Relaxed structures from a DFT study of a vacancy of C in SiC (P63mc)

They can include metastable forms and reference structures, such as a clean host or a free molecule. Learned potentials proposed many of the starting structures, and made any amorphous part.

A periodic cell (C79Si80), relaxed in HSE06:
159
Lattice="-6.1558 10.6622 0 7.6948 -2.6655 -10.0772 -12.3116 -5.3311 0" pbc="T T T"
Si -6.137 -5.355 -10.054
Si -3.084 -5.358 -10.075
Si -4.611 -2.675 -10.075
Si 4.641 -2.669 -10.054
Si -3.069 5.336 -10.076
Si 0.02 5.354 -10.072
Si -10.577 2.554 -10.023
C -3.156 -5.44 -8.181
C -6.203 -5.31 -8.174
C -7.696 -2.666 -8.19
C -4.621 -2.675 -8.185
C -1.565 -2.696 -8.188
C 1.519 -2.662 -8.189
C 4.566 -2.631 -8.174
C -9.211 -0.041 -8.224
C -6.141 -0.008 -8.193
C -3.071 0.007 -8.188
C -0.016 -0.001 -8.19
C 3.044 0.022 -8.19
C -7.641 2.664 -8.223
C -4.599 2.667 -8.191
C -1.52 2.702 -8.187
C 1.528 2.685 -8.194
C -6.169 5.326 -8.193
C -3.077 5.345 -8.186
C 0.049 5.459 -8.178
Si -9.228 1.776 -7.787
Si -3.113 -3.607 -7.556
Si -0.014 -3.561 -7.561
Si -7.681 -0.892 -7.565
Si -4.606 -0.891 -7.554
Si -1.551 -0.902 -7.557
Si 1.52 -0.884 -7.558
Si 4.57 -0.859 -7.553
Si -6.134 1.768 -7.565
Si -3.061 1.792 -7.555
Si -0.002 1.785 -7.559
Si 3.066 1.796 -7.56
Si -7.712 4.422 -7.568
Si -4.618 4.443 -7.56
Si -1.514 4.498 -7.552
Si 1.542 4.473 -7.568
Si -3.1 7.117 -7.551
Si -4.789 -6.311 -7.473
Si -6.167 -3.546 -7.548
Si -0.015 7.304 -7.471
C -9.286 1.809 -5.784
C -7.706 -6.211 -5.658
C -3.087 -3.561 -5.664
C -9.239 -3.544 -5.665
C -6.165 -3.542 -5.655
C -10.781 -0.88 -5.676
C -7.698 -0.875 -5.672
C -4.612 -0.885 -5.656
C -1.541 -0.892 -5.662
C 1.534 -0.888 -5.664
C -6.161 1.778 -5.673
C -3.075 1.779 -5.658
C -0.001 1.778 -5.664
C -7.704 4.446 -5.675
C -4.619 4.442 -5.665
C -1.536 4.446 -5.658
C -6.162 7.106 -5.666
C -3.087 7.109 -5.659
C -12.34 1.789 -5.608
C -10.796 4.461 -5.61
Si -9.248 0.025 -5.086
Si -7.721 2.665 -5.088
Si -6.174 -5.315 -5.019
Si -7.703 -2.651 -5.04
Si -4.619 -2.663 -5.035
Si -1.546 -2.67 -5.045
Si -12.316 0.004 -5.031
Si -6.156 0.005 -5.041
Si -3.07 0.004 -5.027
Si -0.003 0 -5.041
Si 3.071 0.007 -5.042
Si -10.787 2.674 -5.034
Si -4.62 2.666 -5.041
Si -1.536 2.662 -5.03
Si 1.535 2.675 -5.046
Si -9.239 5.333 -5.032
Si -6.162 5.329 -5.046
Si -3.079 5.33 -5.039
Si -4.623 7.995 -5.044
Si -1.561 8.007 -5.019
C -9.224 -5.332 -3.158
C -10.772 -2.662 -3.159
C -7.695 -2.658 -3.151
C -9.235 0.012 -3.177
C -6.15 0.003 -3.151
C 0.015 -0.009 -3.152
C -7.706 2.66 -3.18
C -4.615 2.662 -3.152
C -6.158 5.327 -3.157
C -3.07 5.319 -3.153
C -7.695 7.995 -3.157
C -4.608 7.986 -3.159
C -4.612 -2.663 -3.146
C -12.307 -0.006 -3.143
C -3.059 0.004 -3.127
C -1.53 2.648 -3.129
C -13.852 2.666 -3.138
C -10.766 2.663 -3.146
C -12.311 5.336 -3.14
C -9.228 5.333 -3.144
Si -10.757 -4.443 -2.538
Si -7.688 -4.436 -2.523
Si -12.308 -1.782 -2.511
Si -9.237 -1.77 -2.528
Si -6.153 -1.773 -2.519
Si -3.072 -1.776 -2.512
Si -13.847 0.883 -2.518
Si -10.769 0.888 -2.519
Si -7.696 0.89 -2.531
Si -4.608 0.888 -2.513
Si -1.501 0.867 -2.473
Si -6.162 3.548 -2.534
Si -3.071 3.541 -2.514
Si -15.387 3.552 -2.522
Si -12.308 3.555 -2.518
Si -9.23 3.554 -2.52
Si -10.767 6.222 -2.516
Si -7.69 6.224 -2.515
Si -4.61 6.204 -2.531
Si -6.145 8.871 -2.538
C -10.712 -4.444 -0.661
C -6.122 8.834 -0.66
C -12.306 -1.79 -0.616
C -9.239 -1.782 -0.623
C -6.15 -1.774 -0.624
C -13.842 0.878 -0.624
C -10.768 0.885 -0.623
C -7.695 0.886 -0.63
C -4.598 0.887 -0.619
C -15.376 3.545 -0.63
C -6.16 3.549 -0.634
C -3.063 3.527 -0.62
C -12.301 3.553 -0.625
C -9.228 3.559 -0.624
C -13.818 6.224 -0.637
C -10.758 6.225 -0.623
C -7.685 6.233 -0.616
C -4.599 6.183 -0.642
C -9.222 8.889 -0.617
C -1.447 0.834 -0.524
Si -7.691 -2.665 -0.005
Si -9.235 -0.008 -0.001
Si -6.151 0.002 -0.001
Si -13.837 2.657 -0.005
Si -10.765 2.665 -0.001
Si -7.696 2.663 -0.003
Si -4.619 2.665 -0.002
Si -15.341 5.332 -0.027
Si -12.292 5.332 -0.003
Si -9.221 5.341 0.001
Si -6.152 5.328 -0.007
Si -3.064 5.309 -0.002
Si -4.593 7.951 -0.029

A periodic cell (C79Si80, charge -1, net moment 1 μB), relaxed in HSE06:
159
Lattice="-6.1558 10.6622 0 7.6948 -2.6655 -10.0772 -12.3116 -5.3311 0" pbc="T T T"
Si -4.614 -2.669 -10.076
Si 4.627 2.648 -10.076
Si -1.535 2.663 -10.076
Si -3.071 5.332 -10.075
Si 0.012 5.329 -10.072
Si -6.124 -5.363 -10.047
Si 4.66 -2.679 -10.048
Si -10.569 2.55 -9.995
C -6.157 -5.328 -8.168
C -3.086 -5.321 -8.189
C -7.699 -2.656 -8.188
C -4.623 -2.657 -8.186
C -1.541 -2.658 -8.191
C 1.541 -2.664 -8.191
C 4.623 -2.665 -8.169
C -9.262 0.002 -8.219
C -6.168 0.009 -8.193
C -3.085 0.002 -8.188
C -0.003 0 -8.192
C 3.078 0.001 -8.187
C -7.715 2.69 -8.216
C -4.63 2.668 -8.188
C -1.548 2.662 -8.187
C 1.533 2.661 -8.194
C -6.159 5.34 -8.195
C -3.081 5.331 -8.185
C -0.011 5.333 -8.185
Si -9.44 1.891 -7.828
Si -6.159 -3.55 -7.551
Si -3.087 -3.554 -7.562
Si -0.002 -3.549 -7.564
Si -7.721 -0.861 -7.57
Si -4.628 -0.88 -7.557
Si -1.544 -0.885 -7.56
Si 1.539 -0.887 -7.561
Si 4.622 -0.89 -7.551
Si -6.195 1.788 -7.569
Si -3.089 1.779 -7.556
Si -0.005 1.777 -7.561
Si 3.075 1.782 -7.563
Si -4.625 4.446 -7.561
Si -1.539 4.445 -7.555
Si -7.71 4.451 -7.574
Si 1.527 4.451 -7.575
Si -3.07 7.108 -7.553
Si -4.63 -6.262 -7.496
Si 0.041 7.14 -7.49
C -9.304 1.82 -5.773
C -7.696 -6.218 -5.657
C -9.239 -3.548 -5.667
C -6.167 -3.536 -5.658
C -3.086 -3.545 -5.667
C -10.789 -0.883 -5.679
C -7.711 -0.867 -5.674
C -4.622 -0.878 -5.657
C -1.542 -0.884 -5.664
C 1.538 -0.888 -5.666
C -6.178 1.786 -5.673
C -3.087 1.777 -5.658
C -0.004 1.776 -5.665
C -4.625 4.444 -5.665
C -1.546 4.433 -5.656
C -7.707 4.458 -5.676
C -6.162 7.111 -5.668
C -3.086 7.105 -5.661
C -12.348 1.77 -5.604
C -10.787 4.48 -5.608
Si -9.262 0.044 -5.096
Si -7.744 2.672 -5.095
Si 1.533 2.677 -5.05
Si -6.165 -5.311 -5.025
Si -4.623 -2.658 -5.038
Si -1.546 -2.664 -5.046
Si -7.707 -2.645 -5.047
Si -6.168 0.012 -5.046
Si -3.076 0.004 -5.027
Si 0 0 -5.04
Si 3.079 0.003 -5.045
Si -10.796 2.681 -5.045
Si -4.632 2.666 -5.043
Si -1.543 2.656 -5.028
Si -9.241 5.345 -5.031
Si -6.166 5.332 -5.047
Si -3.081 5.326 -5.039
Si -0.013 5.328 -5.028
Si -4.62 7.994 -5.045
Si -1.556 7.997 -5.023
C -9.227 -5.33 -3.162
C -10.773 -2.656 -3.166
C -7.698 -2.654 -3.156
C -9.24 0.019 -3.181
C -6.153 0.006 -3.153
C 0.016 -0.009 -3.154
C -7.71 2.666 -3.181
C -4.617 2.662 -3.151
C -6.158 5.328 -3.157
C -3.073 5.319 -3.15
C -7.698 7.993 -3.162
C -4.611 7.987 -3.161
C -4.616 -2.661 -3.148
C -12.313 -0.008 -3.139
C -3.059 0.001 -3.128
C -1.532 2.644 -3.128
C -13.858 2.668 -3.137
C -10.778 2.671 -3.146
C -12.317 5.34 -3.14
C -9.23 5.337 -3.142
Si -10.758 -4.434 -2.538
Si -7.695 -4.433 -2.522
Si -12.309 -1.781 -2.509
Si -9.238 -1.762 -2.535
Si -6.156 -1.771 -2.522
Si -3.073 -1.779 -2.512
Si -13.85 0.886 -2.516
Si -10.774 0.894 -2.523
Si -7.7 0.895 -2.536
Si -4.607 0.886 -2.512
Si -1.499 0.864 -2.467
Si -6.164 3.548 -2.534
Si -3.071 3.541 -2.511
Si -15.393 3.557 -2.519
Si -12.315 3.559 -2.517
Si -9.238 3.555 -2.524
Si -10.772 6.222 -2.516
Si -7.692 6.22 -2.516
Si -4.613 6.208 -2.526
Si -6.151 8.869 -2.536
C -10.718 -4.422 -0.675
C -6.142 8.827 -0.672
C -12.304 -1.782 -0.616
C -9.23 -1.767 -0.633
C -6.148 -1.774 -0.627
C -13.848 0.885 -0.623
C -10.77 0.889 -0.625
C -7.687 0.89 -0.634
C -4.588 0.88 -0.617
C -6.152 3.544 -0.634
C -3.055 3.528 -0.615
C -15.391 3.555 -0.628
C -12.312 3.556 -0.622
C -9.232 3.552 -0.626
C -13.83 6.228 -0.634
C -10.765 6.22 -0.621
C -7.69 6.214 -0.621
C -4.603 6.189 -0.637
C -9.223 8.879 -0.618
C -1.443 0.832 -0.528
Si -10.765 -2.67 0
Si -7.691 -2.659 -0.007
Si -9.229 0.004 -0.004
Si -6.142 0.001 -0.003
Si -13.855 2.667 -0.003
Si -10.774 2.666 -0.002
Si -7.692 2.663 -0.005
Si -4.606 2.658 0.001
Si -15.37 5.346 -0.015
Si -12.307 5.335 0
Si -6.151 5.322 -0.006
Si -4.615 7.967 -0.017
